Relaxed surfaces of Te17Bi12 (C2/m)

Miller indices refer to the conventional cell with roughly a = 39.9 Å, b = 4.4 Å, c = 14.5 Å, beta = 97.2°. A slab's termination, or an adsorbate's site, needn't be the most stable one. Unless it was free, the lattice is the bulk crystal's, which may come from another functional.

A (510) slab (60 Bi and 85 Te atoms), relaxed in r2SCAN+rVV10:
145
Lattice="14.549 0 0 -2.4184 22.5616 0 0 0 35.5546" pbc="T T F"
Te 10.045 0.468 7.606
Te 9.408 5.088 7.602
Te 8.568 14.121 7.584
Te 8.15 18.555 7.581
Te 8.837 9.623 7.739
Bi 11.263 2.83 8.732
Bi 9.866 16.497 8.749
Bi 10.195 12.006 8.781
Bi 9.433 20.93 8.765
Te 4.709 5.759 8.917
Bi 10.487 7.573 9.01
Bi 7.275 4.624 9.794
Te 13.72 1.051 10.112
Te 13.192 5.517 10.207
Te 12.79 10.045 10.234
Te 12.388 14.445 10.199
Te 11.894 19.002 10.17
Bi 3.966 3.336 10.291
Te 9.788 2.72 11.295
Te 8.75 6.972 11.289
Te 8.745 11.873 11.341
Te 8.354 16.329 11.284
Te 7.893 20.81 11.269
Bi 0.931 3.676 11.506
Bi -1.12 21.448 11.497
Bi -0.81 16.679 11.638
Bi -0.023 7.92 11.738
Bi -0.311 12.299 11.748
Te 3.968 22.533 12.037
Bi 11.877 0.658 12.392
Bi 10.511 9.672 12.388
Bi 9.818 18.754 12.433
Te 5.549 4.42 12.5
Bi 11.065 5.223 12.471
Bi 10.211 14.261 12.521
Te 0.757 19.56 12.917
Te 2.451 1.389 13.012
Te 1.251 14.886 12.966
Te 2.04 5.921 13.131
Te 1.651 10.26 13.06
Bi 7.252 2.259 13.582
Te 11.404 21.239 13.906
Te 13.112 3.222 14.042
Te 12.684 7.716 14.013
Te 12.384 12.208 14.007
Te 11.967 16.694 13.976
Bi 2.221 21.946 14.312
Te 8.686 9.548 14.944
Te 8.275 14.045 14.941
Te 7.843 18.488 14.938
Te 9.752 0.423 14.973
Te 9.118 5.001 15
Bi -0.517 14.536 15.348
Bi 0.605 1.241 15.403
Bi -1.01 19.193 15.427
Bi 0.194 5.614 15.454
Bi -0.083 10.093 15.451
Te 4.101 20.114 15.861
Te 5.546 1.902 15.979
Bi 9.225 20.869 16.225
Bi 10.926 2.946 16.36
Bi 10.325 7.45 16.447
Bi 9.928 11.902 16.383
Bi 9.529 16.422 16.366
Te 2.008 3.572 16.847
Te 1.278 12.482 16.813
Te 0.76 17.153 16.778
Te 0.013 21.712 16.842
Te 1.639 7.987 16.856
Bi 7.473 0.04 17.286
Te 11.785 14.37 17.704
Te 11.253 18.916 17.715
Te 13.008 0.849 17.839
Te 12.131 9.883 17.777
Te 12.476 5.395 17.851
Bi 2.239 19.725 18.269
Te 8.434 7.284 18.742
Te 8.074 11.779 18.698
Te 7.704 16.193 18.707
Te 7.281 20.615 18.713
Te 8.952 2.613 18.776
Bi -0.613 12.316 19.107
Bi 0.183 3.344 19.189
Bi -0.216 7.863 19.172
Bi -1.214 16.82 19.195
Bi -1.932 21.458 19.33
Te 4.166 17.864 19.575
Te 3.193 22.213 19.694
Bi 10.722 0.572 20.128
Bi 9.795 9.673 20.104
Bi 9.518 14.151 20.101
Bi 10.229 5.23 20.207
Bi 9.107 18.524 20.152
Te 1.869 1.277 20.617
Te 1.437 5.721 20.614
Te 1.026 10.217 20.611
Te 0.594 14.764 20.554
Te -0.04 19.343 20.581
Bi 5.073 20.381 21.243
Te 11.877 7.557 21.547
Te 11.577 12.049 21.541
Te 11.149 16.543 21.513
Te 12.294 3.072 21.579
Te 10.439 21.088 21.648
Bi 2.46 17.506 21.973
Te 7.672 13.845 22.423
Te 8.061 9.505 22.495
Te 7.261 18.376 22.542
Te 8.955 0.205 22.638
Te 8.461 4.88 22.589
Bi -0.499 5.505 23.034
Bi -0.106 1.012 23.122
Bi -1.353 14.542 23.084
Te 4.163 15.345 23.055
Bi -0.799 10.094 23.166
Bi 12.384 19.108 23.163
Te 3.325 19.794 23.517
Bi 10.023 7.467 23.806
Bi 9.735 11.846 23.816
Bi 10.522 3.087 23.916
Bi 8.781 16.09 24.049
Bi 8.414 20.879 24.058
Te 0.967 7.893 24.213
Te 1.358 3.436 24.27
Te 0.962 12.794 24.266
Te -0.076 17.045 24.26
Te -0.599 21.517 24.286
Te 11.471 9.721 25.32
Te 11.07 14.249 25.348
Bi 5.746 16.429 25.264
Te 12.367 0.764 25.384
Te 11.873 5.321 25.356
Te 10.541 18.714 25.442
Bi 2.437 15.142 25.76
Bi -0.774 12.193 26.544
Te 5.003 14.006 26.637
Bi -0.154 3.269 26.805
Bi -0.483 7.76 26.774
Bi -1.551 16.935 26.822
Bi -2.14 21.397 26.79
Te 0.875 10.143 27.815
Te -0.333 19.298 27.949
Te 1.562 1.21 27.973
Te 1.144 5.645 27.971
Te 0.305 14.677 27.953

A (31-2) slab (36 Bi and 51 Te atoms), relaxed in r2SCAN+rVV10:
87
Lattice="16.9692 0 0 -5.445 20.2224 0 0 0 25.0105" pbc="T T F"
Bi 13.105 8.555 7.086
Te 12.097 5.868 7.156
Te -2.248 11.741 7.358
Bi -0.934 15.002 7.826
Te 10.726 10.008 7.887
Bi 11.949 12.946 7.884
Te -3.691 15.886 7.917
Te 0.393 17.594 8.042
Te 6.757 8.149 8.535
Bi 7.383 10.951 8.568
Te 9.063 14.352 8.558
Bi -2.085 18.929 8.671
Bi 10.057 17.104 8.816
Te 0.223 0.046 8.861
Te 4.428 1.392 8.874
Te 4.701 11.943 9.155
Te 7.565 18.606 9.234
Bi 1.805 2.541 9.349
Bi 14.247 1.185 9.415
Te 2.892 5.94 9.406
Bi 4.063 8.809 9.412
Te 15.628 4.156 9.665
Te 0.989 10.052 9.746
Bi 0.262 7.009 9.902
Te 11.486 2.538 9.968
Bi 12.642 5.324 9.97
Te 13.969 8.396 10.141
Bi -1.704 11.381 10.177
Te -0.537 14.259 10.641
Te 9.924 6.713 10.819
Bi 11.224 9.427 10.883
Te 12.31 12.616 10.86
Bi -3.226 15.552 11.239
Te 8.341 10.929 11.387
Bi 9.407 13.787 11.647
Te -2.015 18.347 11.589
Te 10.735 16.781 11.704
Bi -4.697 19.679 12.031
Bi 5.318 11.92 12.184
Te 6.638 15.017 12.167
Te 1.91 2.284 12.292
Te 4.54 8.952 12.333
Bi 7.797 18.152 12.393
Te 14.722 0.809 12.505
Bi -0.768 3.689 12.618
Te 2.489 12.889 12.677
Te 5.119 19.557 12.718
Te 0.391 6.824 12.843
Bi 1.711 9.921 12.826
Bi 11.726 2.162 12.98
Te 13.263 5.06 13.306
Te 9.044 3.494 13.421
Bi 14.591 8.055 13.364
Te -1.312 10.912 13.623
Bi 10.255 6.289 13.771
Bi 12.774 12.414 14.128
Te 11.688 9.225 14.15
Te -2.895 15.129 14.191
Te 7.566 7.582 14.369
Bi 8.733 10.461 14.834
Te 10.029 13.445 14.869
Bi 11.356 16.517 15.041
Te -4.457 19.304 15.043
Bi 6.767 14.832 15.108
Te 6.04 11.789 15.265
Te 8.37 17.685 15.345
Bi 15.196 0.433 15.595
Bi 2.965 13.032 15.598
Te 4.137 15.901 15.605
Bi 5.224 19.301 15.661
Te -0.536 3.235 15.777
Te 2.328 9.898 15.856
Te 8.046 0.227 16.137
Te 12.25 1.573 16.149
Bi 13.942 4.738 16.195
Bi 9.114 2.913 16.339
Bi -0.354 10.89 16.442
Te 14.935 7.489 16.453
Te 0.272 13.692 16.475
Te 6.636 4.247 16.969
Te 10.72 5.955 17.094
Bi 12.049 8.895 17.127
Te 13.272 11.833 17.123
Bi 7.963 6.839 17.184
Te 9.277 10.1 17.652
Bi 10.893 13.286 17.925
Te 11.901 15.973 17.855

A (31-2) slab (60 Bi and 85 Te atoms), relaxed in r2SCAN+rVV10:
145
Lattice="16.9692 0 0 -5.445 20.2224 0 0 0 32.3217" pbc="T T F"
Te 12.308 5.86 7.248
Te -2.156 11.825 7.305
Bi 13.351 8.54 7.41
Te 10.837 9.999 7.736
Bi 12.082 12.948 7.86
Bi -0.885 15.064 7.863
Te -3.662 15.929 7.957
Te 0.434 17.673 8.023
Bi 7.4 10.811 8.362
Te 6.748 8.006 8.495
Te 9.066 14.345 8.493
Bi -2.025 19.014 8.666
Bi 10.06 17.075 8.848
Te 0.242 0.05 8.918
Te 4.477 1.475 8.889
Te 4.795 11.817 9.184
Te 7.576 18.684 9.272
Te 2.864 5.808 9.401
Bi 4.084 8.681 9.442
Bi 1.862 2.62 9.451
Bi 14.425 1.234 9.692
Te 15.734 4.208 9.711
Te 1.064 10.103 9.706
Te 11.569 2.594 10.027
Bi 0.284 6.977 10.02
Bi 12.789 5.345 10.093
Bi -1.546 11.459 10.197
Te 14.067 8.462 10.28
Te -0.493 14.357 10.68
Te 9.997 6.663 10.806
Bi 11.158 9.43 10.79
Te 12.354 12.628 10.828
Bi -3.237 15.588 11.217
Te 8.349 10.772 11.254
Bi 9.344 13.685 11.522
Te -1.987 18.371 11.57
Te 10.689 16.691 11.7
Bi -4.671 19.641 12.021
Bi 5.341 11.776 12.152
Te 6.534 14.704 12.213
Te 4.481 8.721 12.345
Bi 7.554 18.127 12.261
Te 1.918 2.2 12.368
Te 14.668 0.62 12.545
Bi -0.85 3.487 12.743
Te 2.612 12.805 12.739
Bi 1.725 9.86 12.819
Te 5.127 19.685 12.837
Te 0.507 6.796 12.947
Bi 11.852 2.219 12.996
Te 13.436 5.176 13.402
Te -1.237 11.089 13.427
Te 9.176 3.531 13.589
Bi 14.792 8.018 13.63
Bi 10.459 6.338 13.76
Te 11.769 9.308 13.881
Bi 12.987 12.385 14.007
Te -2.84 15.194 14.198
Te 7.691 7.511 14.446
Bi 8.818 10.331 14.509
Te 10.072 13.359 14.651
Bi 11.381 16.364 14.95
Te -4.364 19.146 15.068
Bi 7.006 14.555 15.163
Te 6.101 11.423 15.306
Te 8.321 17.406 15.327
Bi 15.401 0.177 15.819
Te -0.402 2.924 15.829
Bi 3.02 12.665 15.779
Te 4.261 15.65 15.757
Te 2.182 9.685 15.906
Bi 5.476 19.109 15.851
Te 12.474 1.619 16.161
Te 0.351 13.774 16.416
Te 8.381 0.314 16.492
Bi 9.547 3.06 16.502
Bi 14.027 4.351 16.47
Bi -0.486 10.795 16.543
Te -1.727 7.81 16.565
Te 11.182 6.054 16.995
Te 13.402 12.037 17.016
Bi 12.497 8.905 17.158
Te 6.898 4.314 17.253
Bi 8.122 7.095 17.371
Te 9.431 10.101 17.67
Bi 10.684 13.129 17.813
Te 11.812 15.949 17.876
Te 5.373 8.266 18.123
Bi 6.516 11.075 18.315
Te 7.734 14.152 18.441
Bi 9.044 17.122 18.562
Bi 4.711 15.442 18.692
Te 10.327 19.929 18.733
Te 3.77 12.371 18.895
Te 6.067 18.283 18.92
Bi 13.096 1.019 19.326
Te 2.027 16.664 19.375
Te 14.376 3.775 19.485
Bi 0.809 13.6 19.503
Te -0.078 10.655 19.583
Bi 3.383 19.972 19.578
Te 10.279 2.617 19.777
Te 6.06 1.038 19.954
Te -1.947 14.738 19.977
Bi 11.949 5.333 20.061
Te 12.969 8.756 20.109
Bi -2.807 11.684 20.17
Bi 7.205 3.819 20.301
Te 8.814 6.769 20.621
Te 4.521 5.089 20.752
Bi 10.159 9.775 20.799
Bi 5.771 7.872 21.105
Te 11.154 12.687 21.068
Te 7.149 10.832 21.494
Bi 8.345 14.03 21.531
Te 9.506 16.797 21.516
Te 3.026 9.103 21.642
Te 5.436 14.997 22.042
Bi 4.08 12.001 22.124
Bi 6.714 18.115 22.228
Te 13.378 0.644 22.295
Bi 2.249 16.483 22.302
Bi 10.523 2.004 22.63
Te 1.47 13.357 22.616
Te 3.769 19.252 22.61
Bi 6.117 0.617 22.871
Bi -1.551 14.778 22.879
Te -0.331 17.651 22.921
Te 11.927 4.775 23.05
Te -2.262 11.643 23.137
Te 3.501 1.762 23.432
Te 7.737 3.187 23.403
Bi 9.443 6.385 23.474
Bi 4.559 4.445 23.655
Te 10.437 9.114 23.828
Te 12.755 15.453 23.827
Bi 12.102 12.649 23.96
Te 2.099 5.787 24.299
Te 6.195 7.53 24.365
Bi 3.419 8.396 24.459
Bi 7.421 10.512 24.461
Te 8.666 13.461 24.585
Bi 6.152 14.92 24.912
Te 4.69 11.635 25.017
Te 7.195 17.599 25.073

A (71-3) slab (48 Bi and 68 Te atoms), relaxed in r2SCAN+rVV10 with the first 43 atoms held:
116
Lattice="19.5782 0 0 7.5534 22.0159 0 0 0 26.3036" pbc="T T F"
Te 25.984 19.065 10.941
Te 10.476 20.58 11.003
Bi 9.12 17.725 11.05
Bi 13.445 19.309 11.336
Te 12.037 16.215 11.449
Te 16.255 18.149 11.453
Bi 10.904 13.318 11.74
Te 8.051 14.306 11.664
Bi 15.162 15.328 11.747
Te 18.029 14.28 11.866
Bi 7.011 11.353 12.076
Te 23.738 12.243 12.051
Te 14.021 12.256 12.116
Bi 17.07 11.434 12.307
Te 10.096 10.205 12.463
Te 19.958 10.375 12.453
Bi 12.984 9.146 12.61
Te 16.033 8.324 12.8
Bi 3.465 9.227 12.841
Te 6.316 8.337 12.866
Te 12.025 6.3 13.051
Bi 14.892 5.252 13.17
Bi 19.149 7.262 13.177
Te 2.425 6.275 13.253
Te 13.799 2.431 13.464
Te 18.016 4.366 13.468
Bi 16.609 1.271 13.581
Te 0 0 13.914
Bi 1.356 2.855 13.867
Te 23.062 20.501 13.851
Te 4.07 1.515 13.976
Bi 25.776 19.161 13.961
Bi 10.523 20.745 14.246
Te 9.115 17.65 14.359
Te 13.333 19.585 14.363
Te 24.707 15.741 14.574
Bi 7.982 14.754 14.65
Bi 12.24 16.764 14.657
Te 15.106 15.716 14.776
Bi 23.666 12.788 14.986
Te 11.099 13.692 15.027
Te 20.816 13.679 14.961
Bi 14.147 12.87 15.217
Te 18.024 3.491 7.212
Bi 1.139 2.269 7.583
Bi 10.63 20.308 7.65
Te 7.708 21.515 7.667
Te 4.249 1.02 7.828
Te 13.503 19.079 8.121
Te 9.383 17.464 8.212
Te 17.638 20.604 8.308
Bi 15.033 21.868 8.25
Bi 12.263 16.258 8.514
Bi 16.686 17.893 8.535
Te 15.028 14.793 8.605
Te 19.358 16.736 8.689
Te 11.043 12.891 8.874
Bi 18.335 14.046 8.942
Bi 13.882 11.878 9.045
Te 21.019 12.81 8.993
Te 7.138 10.769 9.226
Te 16.967 10.831 9.392
Bi 20.127 10.119 9.504
Te 13.086 8.869 9.643
Bi 9.908 9.636 9.559
Te 3.325 8.89 9.666
Te 9.195 6.832 9.877
Bi 16.072 7.788 9.87
Bi 17.75 3.861 10.03
Bi 6.425 7.615 10.004
Te 14.928 4.924 10.134
Te 18.947 6.826 10.078
Te 5.295 4.837 10.284
Bi 2.643 5.978 10.31
Te 1.347 2.851 10.442
Te 16.683 0.958 10.597
Bi 27.033 21.846 10.607
Bi 4.361 1.446 10.778
Te 7.069 0.063 11.126
Te 7.152 11.658 15.421
Te 16.99 11.718 15.609
Bi 20.171 10.712 15.784
Te 3.417 9.872 15.861
Bi 10.078 10.328 15.901
Bi 11.724 6.402 16.007
Te 13.117 9.792 15.968
Te 9.088 7.62 16.172
Bi 16.205 8.601 16.212
Te 10.719 3.699 16.256
Te 19.086 7.718 16.305
Bi 13.38 2.509 16.386
Bi 17.812 4.358 16.407
Te 15.065 5.718 16.403
Te 19.989 21.779 16.623
Te 1.18 2.974 16.769
Te 21.741 17.652 16.829
Bi 22.62 20.507 16.763
Bi 19.515 0.213 16.911
Te 16.678 1.662 16.874
Te 25.775 19.227 17.224
Bi 9.182 18.2 17.309
Te 10.267 20.964 17.277
Bi 24.38 16.446 17.375
Te 12.075 17.088 17.596
Bi 20.573 14.432 17.799
Bi 10.938 14.175 17.947
Te 17.829 15.239 17.893
Te 8.035 15.148 17.977
Bi 6.923 12.395 18.208
Te 23.769 13.391 18.221
Te 14.051 13.312 18.338
Bi 17.136 12.429 18.499
Te 10.08 11.231 18.693
Te 20.077 11.591 18.656
Bi 13.363 10.553 18.915
Te 16.079 9.326 19.063

A (71-3) slab (48 Bi and 68 Te atoms), relaxed in r2SCAN+rVV10 with the first 43 atoms held:
116
Lattice="19.5782 0 0 7.5534 22.0159 0 0 0 26.3036" pbc="T T F"
Te 25.984 19.065 10.941
Te 10.476 20.58 11.003
Bi 9.12 17.725 11.05
Bi 13.445 19.309 11.336
Te 12.037 16.215 11.449
Te 16.255 18.149 11.453
Bi 10.904 13.318 11.74
Te 8.051 14.306 11.664
Bi 15.162 15.328 11.747
Te 18.029 14.28 11.866
Bi 7.011 11.353 12.076
Te 23.738 12.243 12.051
Te 14.021 12.256 12.116
Bi 17.07 11.434 12.307
Te 10.096 10.205 12.463
Te 19.958 10.375 12.453
Bi 12.984 9.146 12.61
Te 16.033 8.324 12.8
Bi 3.465 9.227 12.841
Te 6.316 8.337 12.866
Te 12.025 6.3 13.051
Bi 14.892 5.252 13.17
Bi 19.149 7.262 13.177
Te 2.425 6.275 13.253
Te 13.799 2.431 13.464
Te 18.016 4.366 13.468
Bi 16.609 1.271 13.581
Te 0 0 13.914
Bi 1.356 2.855 13.867
Te 23.062 20.501 13.851
Te 4.07 1.515 13.976
Bi 25.776 19.161 13.961
Bi 10.523 20.745 14.246
Te 9.115 17.65 14.359
Te 13.333 19.585 14.363
Te 24.707 15.741 14.574
Bi 7.982 14.754 14.65
Bi 12.24 16.764 14.657
Te 15.106 15.716 14.776
Bi 23.666 12.788 14.986
Te 11.099 13.692 15.027
Te 20.816 13.679 14.961
Bi 14.147 12.87 15.217
Te 17.958 3.501 7.197
Bi 1.058 2.288 7.515
Te 7.676 21.565 7.68
Te 4.235 1.052 7.753
Bi 10.57 20.394 7.961
Te 13.446 19.016 8.067
Te 9.369 17.204 8.181
Te 17.591 20.53 8.215
Bi 14.869 21.539 8.181
Bi 12.004 15.749 8.324
Bi 16.686 17.797 8.54
Te 15.094 14.779 8.601
Te 11.055 12.978 8.716
Te 19.357 16.691 8.673
Bi 18.33 13.99 8.949
Bi 13.996 11.866 9.021
Te 21.051 12.79 9.004
Te 7.106 10.666 9.237
Te 16.968 10.812 9.36
Bi 20.168 10.104 9.497
Te 3.324 8.839 9.634
Te 13.1 8.908 9.607
Bi 9.892 9.544 9.57
Te 9.182 6.784 9.904
Bi 16.075 7.777 9.861
Bi 17.721 3.862 10.024
Bi 6.391 7.577 10.035
Te 14.912 4.925 10.12
Te 18.949 6.811 10.066
Bi 2.63 5.918 10.326
Te 1.322 2.834 10.43
Te 5.285 4.735 10.413
Te 16.638 0.958 10.585
Bi 26.972 21.885 10.714
Bi 4.32 1.51 10.784
Te 7.019 0.054 11.103
Te 7.162 11.664 15.397
Te 17.011 11.714 15.593
Te 3.421 9.85 15.837
Bi 20.167 10.715 15.776
Bi 10.09 10.37 15.918
Bi 11.708 6.418 16.013
Te 13.123 9.792 15.956
Te 9.085 7.643 16.129
Te 10.729 3.709 16.244
Bi 16.224 8.617 16.211
Te 19.099 7.717 16.292
Bi 13.405 2.53 16.391
Bi 17.81 4.346 16.41
Te 15.069 5.717 16.385
Te 20.014 21.803 16.647
Te 1.192 2.993 16.784
Bi 22.636 20.501 16.766
Te 16.684 1.651 16.852
Te 21.739 17.658 16.904
Bi 19.564 0.284 17.075
Te 25.798 19.271 17.189
Te 10.324 20.991 17.218
Bi 9.224 18.213 17.341
Bi 24.409 16.492 17.381
Te 12.042 17.083 17.663
Bi 20.576 14.421 17.802
Te 17.834 15.236 17.876
Te 8.033 15.169 17.987
Bi 10.963 14.241 18.061
Bi 6.955 12.434 18.19
Te 23.788 13.436 18.2
Te 14.066 13.312 18.316
Bi 17.14 12.43 18.502
Te 10.081 11.225 18.708
Te 20.078 11.575 18.651
Bi 13.352 10.561 18.899
Te 16.081 9.327 19.057

A (51-2) slab (36 Bi and 51 Te atoms), relaxed in r2SCAN+rVV10 with the first 35 atoms held:
87
Lattice="16.9692 0 0 -7.6926 21.3471 0 0 0 24.6141" pbc="T T F"
Bi 3.998 9.005 10.458
Te 1 10.4 10.693
Te -0.664 14.468 10.694
Te -2.149 18.475 10.837
Te 2.798 6.114 10.868
Te 4.133 1.206 10.999
Bi -1.771 11.674 11.124
Bi -3.409 15.727 11.148
Bi -4.828 19.842 11.289
Bi 0.067 7.309 11.358
Bi 1.564 2.745 11.452
Te 12.243 12.727 11.526
Te 10.516 16.858 11.461
Te 0 0 11.565
Te -2.966 8.62 11.603
Te -1.24 4.489 11.669
Bi 7.712 18.602 11.678
Bi 14.105 1.505 11.841
Bi 9.209 14.038 11.772
Bi 12.686 5.62 11.982
Bi 11.047 9.673 12.005
Te 5.143 20.141 12.131
Te 11.425 2.872 12.293
Te 6.479 15.234 12.262
Te 9.94 6.879 12.436
Te 8.276 10.947 12.437
Bi 5.279 12.342 12.672
Te 2.552 13.436 13.205
Te 4.477 9.334 13.387
Bi 1.75 10.429 13.921
Te -1.247 11.823 14.156
Te -2.912 15.891 14.157
Te 0.55 7.537 14.331
Te -4.396 19.899 14.3
Te 1.886 2.63 14.461
Te 1.735 12.975 7.33
Te 3.334 8.743 7.369
Te 0.276 17.096 7.491
Bi 0.837 10.219 7.709
Te -1.156 21.23 7.656
Bi -0.81 14.391 7.752
Bi -2.254 18.521 7.886
Te 5.118 4.109 7.972
Bi 2.57 5.597 8.009
Bi 4.049 1.377 8.05
Te -4.123 15.468 8.09
Te -2.412 11.316 8.246
Te -5.5 19.652 8.183
Te 0.947 2.907 8.346
Te -0.667 7.105 8.26
Bi 10.157 16.93 8.415
Bi 11.621 12.59 8.52
Bi 8.746 21.251 8.504
Bi 15.085 4.252 8.627
Bi 13.491 8.265 8.598
Te 7.413 18.612 8.686
Te 8.841 13.887 8.825
Te 13.772 1.428 8.901
Te 12.296 5.496 8.995
Te 10.595 9.621 8.991
Bi 7.56 10.521 9.441
Te 4.859 11.882 9.724
Te 6.631 7.84 9.862
Bi -5.696 17.103 14.514
Bi -4.177 13.158 14.62
Bi -0.805 4.16 14.743
Bi -2.295 8.645 14.716
Bi -7.068 21.282 14.665
Te 8.392 18.477 14.786
Te 10.014 14.241 14.944
Te 14.82 1.582 15.06
Te 13.516 5.884 15.082
Te 11.697 10.105 15.079
Bi 6.878 15.645 15.128
Bi 5.287 19.926 15.07
Bi 11.599 2.803 15.246
Bi 10.208 6.892 15.376
Te 4.285 17.092 15.446
Bi 8.797 10.951 15.476
Te 10.531 0.112 15.581
Te 9.088 4.226 15.719
Te 6.063 12.735 15.81
Te 7.697 8.318 15.901
Bi 3.118 13.988 15.998
Te 0.394 15.126 16.58
Te 2.165 11.225 16.86
Bi -0.521 12.496 16.914

A (11-1) slab (36 Bi and 51 Te atoms), relaxed in r2SCAN+rVV10:
87
Lattice="15.1902 0 0 -2.9441 19.7936 0 0 0 26.9939" pbc="T T F"
Te 9.453 10.203 7.178
Bi 10.593 13.018 7.359
Te 12.1 16 7.559
Te 10.132 2.5 8.113
Bi -1.497 19.137 8.168
Te 2.812 1.908 8.33
Te 13.154 8.123 8.385
Bi 11.496 5.045 8.485
Te 5.779 8.292 8.482
Bi 6.756 11.013 8.569
Bi -0.817 11.459 8.669
Te 8.311 14.269 8.661
Te 0.581 13.986 8.832
Bi 9.783 17.048 8.996
Te 14.05 0.168 9.194
Te 9.196 6.455 9.641
Bi 10.703 9.116 9.674
Bi 0.654 3.179 9.785
Te 1.695 5.955 9.801
Bi 3.462 9.082 10.049
Te 11.946 12.236 10.118
Te 4.162 11.981 10.172
Bi -1.691 15.205 10.216
Te 7.004 18.646 10.456
Te -0.398 17.949 10.64
Bi 11.078 1.593 10.693
Te 12.892 4.487 11.017
Bi -0.702 7.257 10.999
Te 0.368 10.266 11.186
Te 8.004 10.504 11.232
Bi 9.02 13.391 11.631
Te 10.695 16.246 11.763
Bi -2.838 19.123 12.085
Te 8.861 2.831 12.277
Te 1.502 2.035 12.399
Bi 10.164 5.642 12.497
Te 11.815 8.431 12.784
Te 4.405 8.506 12.756
Bi 5.369 11.543 12.866
Bi 13.266 11.47 12.869
Te -0.62 14.208 13.04
Te 6.671 14.435 13.009
Bi 8.031 17.762 13.024
Te 12.679 0.59 13.497
Bi 14.383 3.212 13.97
Te 0.554 6.539 13.985
Te 7.844 6.766 13.954
Bi 1.855 9.431 14.128
Bi 9.149 9.503 14.125
Te 2.82 12.468 14.238
Te 10.599 12.543 14.21
Bi 12.25 15.332 14.497
Te 5.723 18.939 14.595
Te -1.637 18.142 14.717
Bi 10.062 1.85 14.909
Te 11.72 4.727 15.231
Bi 13.395 7.582 15.363
Te -0.78 10.469 15.762
Te 6.856 10.708 15.808
Bi 7.926 13.716 15.995
Te 9.523 16.487 15.977
Bi 11.337 19.381 16.3
Te 7.623 3.025 16.354
Te 0.22 2.328 16.538
Bi 8.915 5.768 16.778
Te 3.063 8.993 16.821
Te 10.469 8.737 16.875
Bi 3.762 11.892 16.945
Te 5.529 15.019 17.192
Bi 6.571 17.794 17.209
Bi 11.711 11.858 17.32
Te -1.972 14.519 17.353
Te 11.309 1.012 17.8
Bi 12.631 3.925 17.997
Te 6.644 6.988 18.162
Te 14.104 6.704 18.333
Bi 8.041 9.515 18.325
Bi 0.468 9.96 18.425
Te 1.445 12.682 18.512
Bi 10.919 15.929 18.509
Te 9.26 12.851 18.609
Te 4.412 19.065 18.663
Bi 8.721 1.837 18.826
Te 12.283 18.474 18.88
Te 10.315 4.974 19.435
Bi 11.822 7.955 19.635
Te 12.961 10.771 19.816

A (512) slab (48 Bi and 68 Te atoms), relaxed in r2SCAN+rVV10:
116
Lattice="16.9692 0 0 3.5456 22.4121 0 0 0 27.4089" pbc="T T F"
Te 17.019 1.403 7.231
Bi 10.495 5.275 7.48
Bi 12.618 17.005 7.666
Bi 12.172 13.823 7.845
Bi 11.26 8.541 7.884
Te 3.858 3.168 8.012
Te 4.886 12.233 8.04
Te 5.627 16.611 8.016
Te 6.54 20.976 8.014
Bi 13.663 22.395 8.024
Te 4.109 7.826 8.068
Bi 14.448 1.606 8.556
Te 7.353 0.301 8.735
Te 7.929 4.895 8.741
Te 8.64 9.291 8.816
Te 10.252 18.15 8.833
Te 9.465 13.874 8.853
Bi 1.086 3.264 9.164
Te 12.662 10.885 9.375
Te 11.238 2.121 9.68
Te 11.973 6.397 9.697
Te 14.258 20.072 9.661
Bi 4.158 0.534 9.765
Bi 4.697 5.577 9.821
Bi 5.251 9.915 9.807
Bi 5.974 14.304 9.801
Bi 6.854 18.596 9.773
Te 13.567 15.346 9.852
Te 15.05 3.76 10.378
Te 18.254 21.829 10.53
Bi 8.444 2.668 10.749
Bi 10.111 11.296 10.76
Bi 11.409 20.284 10.788
Bi 9.127 7.028 10.96
Bi 10.591 15.702 10.967
Te 1.609 1.25 11.307
Te 2.118 5.751 11.328
Te 4.357 19.103 11.341
Te 2.758 10.345 11.378
Te 3.489 14.707 11.384
Bi 15.472 22.187 11.722
Te 5.582 2.934 12.03
Te 6.295 7.403 12.031
Te 8.501 20.845 12.017
Te 7.076 11.856 12.053
Te 7.844 16.27 12.083
Bi 15.506 1.621 12.564
Te 9.703 4.561 12.826
Te 10.468 8.985 12.841
Te 8.93 0.128 12.894
Te 11.228 13.405 12.888
Te 11.966 18.012 12.893
Bi 2.623 3.544 13.325
Bi 4.051 12.318 13.319
Bi 4.72 16.721 13.292
Bi 3.298 8.104 13.402
Bi 5.637 20.966 13.364
Te 12.804 1.946 13.741
Te 15.976 19.847 13.668
Bi 6.174 0.827 14.045
Bi 8.512 13.689 14.007
Bi 7.09 5.072 14.117
Bi 7.76 9.475 14.089
Bi 9.188 18.249 14.084
Te 16.813 3.78 14.516
Te 17.551 8.388 14.521
Te 19.849 21.665 14.515
Te 18.312 12.808 14.568
Te 19.076 17.232 14.583
Bi 13.273 20.172 14.845
Te 3.966 5.523 15.325
Te 3.309 0.947 15.392
Te 4.735 9.937 15.356
Te 5.515 14.39 15.377
Te 6.229 18.859 15.379
Bi 16.853 22.018 15.687
Te 8.321 7.086 16.024
Te 9.053 11.447 16.031
Te 7.453 2.69 16.068
Te 9.692 16.042 16.081
Te 10.201 20.543 16.102
Bi 1.219 6.09 16.442
Bi 2.683 14.764 16.449
Bi 0.402 1.508 16.621
Bi 1.699 10.496 16.649
Bi 3.366 19.125 16.66
Te 14.071 22.376 16.879
Te 13.73 18.032 17.03
Bi 4.956 3.197 17.636
Te 15.213 6.446 17.556
Bi 5.836 7.489 17.608
Bi 6.559 11.878 17.602
Bi 7.114 16.216 17.588
Bi 7.652 21.259 17.644
Te 14.522 1.72 17.747
Te 16.806 15.396 17.711
Te 17.542 19.672 17.729
Te 16.118 10.908 18.034
Bi 10.724 18.529 18.245
Te 1.559 3.642 18.576
Te 2.345 7.918 18.555
Te 3.17 12.501 18.593
Te 3.881 16.898 18.668
Te 4.457 21.492 18.673
Bi 14.332 20.187 18.853
Te 7.701 13.967 19.341
Te 5.27 0.817 19.395
Te 6.183 5.181 19.392
Te 6.924 9.56 19.369
Te 7.952 18.625 19.396
Bi 18.662 21.81 19.385
Bi 17.52 13.251 19.525
Bi 16.607 7.97 19.564
Bi 16.162 4.788 19.743
Bi 18.284 16.517 19.929
Te 11.76 20.39 20.178
